Relaxed surfaces of Ba2Sc6Te9 (P-62m)

Miller indices refer to the conventional cell with roughly a = 7.2 Å, c = 11.6 Å. A slab's termination, or an adsorbate's site, needn't be the most stable one. Unless it was free, the lattice is the bulk crystal's, which may come from another functional.

A (0001) slab with Sc6Te9 beyond the crystal's formula (10 Ba, 36 Sc and 54 Te atoms, net moment 2.9 μB), relaxed in r2SCAN:
100
Lattice="7.4554 0 0 0 12.9132 0 0 0 49.503" pbc="T T F"
Ba 0.008 8.608 8.29
Te 6.189 2.154 10.197
Te 2.477 4.307 10.196
Te 6.19 6.399 10.237
Te 2.56 8.61 10.23
Te 6.186 10.815 10.235
Te 2.479 12.909 10.195
Sc 1.223 2.148 11.616
Sc 4.925 0.075 11.714
Sc 4.918 4.233 11.715
Sc 1.28 6.399 11.771
Sc 5 8.604 11.827
Sc 1.273 10.822 11.769
Te 7.441 0.03 13.494
Te 3.68 2.152 13.505
Te 7.442 4.274 13.486
Te 3.748 6.437 13.503
Te 0.034 8.609 13.489
Te 3.747 10.78 13.492
Sc 4.952 0.014 15.185
Sc 1.23 2.165 15.212
Sc 4.977 4.275 15.186
Sc 1.235 6.434 15.165
Sc 4.992 8.622 15.166
Sc 1.256 10.773 15.163
Te 2.448 0.009 16.795
Te 6.223 2.12 16.804
Te 2.499 4.324 16.794
Te 6.187 6.449 16.776
Te 2.504 8.585 16.763
Te 6.233 10.794 16.776
Ba 3.726 2.153 19.137
Ba 7.453 4.308 19.13
Ba 0.005 8.608 19.109
Ba 3.731 10.758 19.115
Te 6.23 2.128 21.482
Te 2.5 4.331 21.483
Te 6.186 6.461 21.478
Te 2.499 8.586 21.476
Te 6.228 10.783 21.475
Te 2.459 12.909 21.48
Sc 1.251 2.16 23.078
Sc 4.978 4.297 23.078
Sc 1.232 6.46 23.079
Sc 4.975 8.62 23.077
Sc 1.248 10.751 23.077
Sc 4.962 12.911 23.077
Te 0.002 -0.001 24.751
Te 3.731 2.152 24.751
Te 0.003 4.305 24.751
Te 3.729 6.459 24.751
Te 7.455 8.61 24.751
Te 3.728 10.761 24.751
Sc 1.251 2.16 26.425
Sc 4.978 4.297 26.425
Sc 1.232 6.46 26.424
Sc 4.975 8.62 26.426
Sc 1.248 10.751 26.426
Sc 4.962 12.911 26.426
Te 6.23 2.128 28.021
Te 2.5 4.331 28.02
Te 6.186 6.461 28.025
Te 2.499 8.586 28.027
Te 6.228 10.783 28.028
Te 2.459 12.909 28.023
Ba 3.726 2.153 30.366
Ba 7.453 4.308 30.373
Ba 0.005 8.608 30.394
Ba 3.731 10.758 30.388
Te 2.448 0.009 32.708
Te 6.223 2.12 32.699
Te 2.499 4.324 32.709
Te 6.187 6.449 32.727
Te 2.504 8.585 32.74
Te 6.233 10.794 32.727
Sc 4.952 0.014 34.318
Sc 1.23 2.165 34.291
Sc 4.977 4.275 34.317
Sc 1.235 6.434 34.338
Sc 4.992 8.622 34.337
Sc 1.256 10.773 34.34
Te 7.441 0.03 36.009
Te 3.68 2.152 35.998
Te 7.442 4.274 36.017
Te 3.748 6.437 36
Te 0.034 8.609 36.014
Te 3.747 10.78 36.011
Sc 1.28 6.399 37.732
Sc 5 8.604 37.676
Sc 1.273 10.822 37.734
Sc 4.925 0.075 37.789
Sc 4.918 4.233 37.788
Sc 1.223 2.148 37.887
Te 6.189 2.154 39.306
Te 2.477 4.307 39.307
Te 6.19 6.399 39.266
Te 2.56 8.61 39.273
Te 6.186 10.815 39.268
Te 2.479 12.909 39.308
Ba 0.008 8.608 41.213

A (0001) slab with Sc6Te9 beyond the crystal's formula (4 Ba, 18 Sc and 27 Te atoms, net moment 1.7 μB), relaxed in r2SCAN:
49
Lattice="7.4554 0 0 -3.7277 6.4566 0 0 0 44.8081" pbc="T T F"
Te 2.488 0 7.838
Te -1.244 2.155 7.838
Te 2.484 4.302 7.838
Sc 4.976 0 9.243
Sc 1.24 2.148 9.243
Sc -2.488 4.309 9.243
Te 0 0 11.136
Te 3.728 2.152 11.13
Te 0 4.304 11.13
Sc 4.954 0 12.843
Sc 1.251 2.167 12.843
Sc -2.477 4.29 12.843
Te 2.451 0 14.441
Te -1.225 2.122 14.441
Te 2.502 4.334 14.441
Ba 3.728 2.152 16.775
Ba 0 4.304 16.775
Te 2.457 0 19.13
Te -1.229 2.128 19.13
Te 2.499 4.329 19.13
Sc 4.96 0 20.728
Sc 1.248 2.161 20.728
Sc -2.48 4.296 20.728
Te 0 0 22.404
Te 3.728 2.152 22.404
Te 0 4.304 22.404
Sc 4.96 0 24.08
Sc 1.248 2.161 24.08
Sc -2.48 4.296 24.08
Te 2.457 0 25.678
Te -1.229 2.128 25.678
Te 2.499 4.329 25.678
Ba 3.728 2.152 28.033
Ba 0 4.304 28.033
Te 2.451 0 30.367
Te -1.225 2.122 30.367
Te 2.502 4.334 30.367
Sc 4.954 0 31.965
Sc 1.251 2.167 31.965
Sc -2.477 4.29 31.965
Te 0 0 33.672
Te 3.728 2.152 33.678
Te 0 4.304 33.678
Sc 4.976 0 35.565
Sc 1.24 2.148 35.565
Sc -2.488 4.309 35.565
Te 2.488 0 36.97
Te -1.244 2.155 36.97
Te 2.484 4.302 36.97

A (0001) slab (4 Ba, 12 Sc and 18 Te atoms), relaxed in r2SCAN:
34
Lattice="7.4554 0 0 -3.7277 6.4566 0 0 0 38.2687" pbc="T T F"
Ba 0 4.304 8.312
Te 2.449 0.065 10.236
Te 6.174 2.088 10.236
Te 2.56 4.303 10.236
Sc 1.229 2.168 11.835
Sc -2.465 4.308 11.835
Sc 1.235 6.437 11.835
Te 0 0 13.514
Te 3.728 2.152 13.505
Te 0 4.304 13.521
Sc 4.959 0.006 15.185
Sc 1.254 2.159 15.185
Sc 4.97 4.292 15.185
Te -1.226 2.128 16.786
Te 2.497 4.33 16.786
Te -1.271 6.454 16.786
Ba 3.728 2.152 19.132
Ba 0 4.304 19.136
Te 2.456 0.002 21.482
Te 6.225 2.126 21.482
Te 2.502 4.328 21.482
Sc 1.243 2.165 23.084
Sc -2.474 4.298 23.084
Sc 1.232 6.45 23.084
Te 3.728 2.152 24.747
Te 0 0 24.754
Te 0 4.304 24.763
Sc 4.963 0.02 26.434
Sc 1.263 2.149 26.434
Sc 4.957 4.288 26.434
Te -1.168 2.154 28.033
Te 2.447 4.368 28.033
Te -1.279 6.391 28.033
Ba 3.728 2.152 29.956
